Relaxed crystal structures

Li2Ba4Cd3P6 (Cmcm), relaxed in r2SCAN+rVV10:
{"group": "Cmcm", "cell": {"a": 4.475, "b": 19.803, "c": 16.813}, "sites": [["Li", "4c", 0, 0.0637, 0.25], ["Li", "4c", 0, 0.3513, 0.25], ["Ba", "8f", 0, 0.3282, 0.5684], ["Ba", "8f", 0, 0.4846, 0.1221], ["Cd", "4c", 0, 0.2048, 0.25], ["Cd", "8f", 0, 0.1499, 0.6255], ["P", "4c", 0, 0.6214, 0.25], ["P", "4c", 0, 0.9309, 0.25], ["P", "8f", 0, 0.0564, 0.0106], ["P", "8f", 0, 0.2814, 0.1188]]}

LiBaCd3P3 (R3m), relaxed in r2SCAN+rVV10:
{"group": "R3m", "cell": {"a": 4.364, "c": 33.325}, "sites": [["Li", "3a", 0, 0, 0.3078], ["Ba", "3a", 0, 0, 0.5058], ["Cd", "3a", 0, 0, 0.9219], ["Cd", "3a", 0, 0, 0.0878], ["Cd", "3a", 0, 0, 0.6935], ["P", "3a", 0, 0, 0.0025], ["P", "3a", 0, 0, 0.7757], ["P", "3a", 0, 0, 0.2316]]}

LiBaZn3As3 (R3m), relaxed in r2SCAN+rVV10:
{"group": "R3m", "cell": {"a": 4.218, "c": 33.102}, "sites": [["Li", "3a", 0, 0, 0.3069], ["Ba", "3a", 0, 0, 0.5013], ["Zn", "3a", 0, 0, 0.9204], ["Zn", "3a", 0, 0, 0.0811], ["Zn", "3a", 0, 0, 0.6899], ["As", "3a", 0, 0, 0.0002], ["As", "3a", 0, 0, 0.7672], ["As", "3a", 0, 0, 0.2315]]}

LiBa2Cd2As3 (P63/mmc), relaxed in r2SCAN+rVV10:
{"group": "P6_3/mmc", "cell": {"a": 4.549, "c": 24.175}, "sites": [["Li", "2d", "1/3", "2/3", 0.75], ["Ba", "4e", 0, 0, 0.1579], ["Cd", "4f", "1/3", "2/3", 0.0412], ["As", "2c", "1/3", "2/3", 0.25], ["As", "4f", "1/3", "2/3", 0.925]]}

LiBaIn2P3 (P63/mmc), relaxed in r2SCAN:
{"group": "P6_3/mmc", "cell": {"a": 4.277, "c": 22.275}, "sites": [["Li", "2d", "1/3", "2/3", 0.75], ["Ba", "2a", 0, 0, 0], ["In", "4f", "1/3", "2/3", 0.1416], ["P", "2c", "1/3", "2/3", 0.25], ["P", "4f", "1/3", "2/3", 0.5939]]}

LiBaInAs2 (P21/c), relaxed in r2SCAN+rVV10:
{"group": "P2_1/c", "cell": {"a": 7.624, "b": 9.037, "c": 7.74, "beta": 89.51}, "sites": [["Li", "4e", 0.118, 0.3812, 0.0873], ["Ba", "4e", 0.5056, 0.8736, 0.7457], ["In", "4e", 0.125, 0.8662, 0.0843], ["As", "4e", 0.7737, 0.8808, 0.0776], ["As", "4e", 0.7652, 0.3766, 0.0842]]}

Li2BaCdAs2 (P3m1), relaxed in r2SCAN:
{"group": "P3m1", "cell": {"a": 4.512, "c": 7.804}, "sites": [["Ba", "1a", 0, 0, 0], ["Li", "1a", 0, 0, 0.5582], ["Li", "1b", "1/3", "2/3", 0.639], ["Cd", "1c", "2/3", "1/3", 0.3707], ["As", "1b", "1/3", "2/3", 0.2635], ["As", "1c", "2/3", "1/3", 0.7187]]}

Li2BaZnAs2 (P21/c), relaxed in r2SCAN+rVV10:
{"group": "P2_1/c", "cell": {"a": 7.587, "b": 8.83, "c": 7.509, "beta": 89.22}, "sites": [["Li", "4e", 0.1284, 0.3713, 0.0858], ["Li", "4e", 1.0073, 0.8859, 0.7578], ["Ba", "4e", 0.5026, 0.8749, 0.7487], ["Zn", "4e", 0.1358, 0.8656, 0.0885], ["As", "4e", 0.7905, 0.8857, 0.0738], ["As", "4e", 0.7794, 0.3726, 0.084]]}

Li2BaCdAs2 (P21/c), relaxed in r2SCAN+rVV10:
{"group": "P2_1/c", "cell": {"a": 7.697, "b": 9.035, "c": 7.767, "beta": 89.52}, "sites": [["Li", "4e", 0.1352, 0.372, 0.0953], ["Li", "4e", 0.9758, 0.8826, 0.7324], ["Ba", "4e", 0.4951, 0.8744, 0.7495], ["Cd", "4e", 0.1375, 0.8683, 0.0777], ["As", "4e", 0.7744, 0.8711, 0.0779], ["As", "4e", 0.7745, 0.386, 0.0823]]}

Li2BaCdP2 (P3m1), relaxed in r2SCAN:
{"group": "P3m1", "cell": {"a": 4.39, "c": 7.664}, "sites": [["Ba", "1a", 0, 0, 0], ["Li", "1a", 0, 0, 0.5631], ["Li", "1b", "1/3", "2/3", 0.6371], ["Cd", "1c", "2/3", "1/3", 0.3682], ["P", "1b", "1/3", "2/3", 0.2643], ["P", "1c", "2/3", "1/3", 0.7126]]}

Li3BaCd2P3 (R3m), relaxed in r2SCAN:
{"group": "R3m", "cell": {"a": 4.362, "c": 33.784}, "sites": [["Li", "3a", 0, 0, 0.3058], ["Li", "3a", 0, 0, 0.0898], ["Li", "3a", 0, 0, 0.4076], ["Ba", "3a", 0, 0, 0.5063], ["Cd", "3a", 0, 0, 0.9221], ["Cd", "3a", 0, 0, 0.6926], ["P", "3a", 0, 0, 0.0013], ["P", "3a", 0, 0, 0.771], ["P", "3a", 0, 0, 0.2305]]}

Li3BaCd2P3 (R3m), relaxed in r2SCAN+rVV10:
{"group": "R3m", "cell": {"a": 4.345, "c": 33.613}, "sites": [["Li", "3a", 0, 0, 0.3058], ["Li", "3a", 0, 0, 0.0896], ["Li", "3a", 0, 0, 0.4072], ["Ba", "3a", 0, 0, 0.5061], ["Cd", "3a", 0, 0, 0.922], ["Cd", "3a", 0, 0, 0.6926], ["P", "3a", 0, 0, 0.0014], ["P", "3a", 0, 0, 0.7711], ["P", "3a", 0, 0, 0.2305]]}

Li3BaCd2P3 (P63/mmc), relaxed in r2SCAN+rVV10:
{"group": "P6_3/mmc", "cell": {"a": 4.332, "c": 22.081}, "sites": [["Li", "2d", "1/3", "2/3", 0.75], ["Li", "4e", 0, 0, 0.1912], ["Ba", "2a", 0, 0, 0], ["Cd", "4f", "1/3", "2/3", 0.128], ["P", "2c", "1/3", "2/3", 0.25], ["P", "4f", "1/3", "2/3", 0.5938]]}
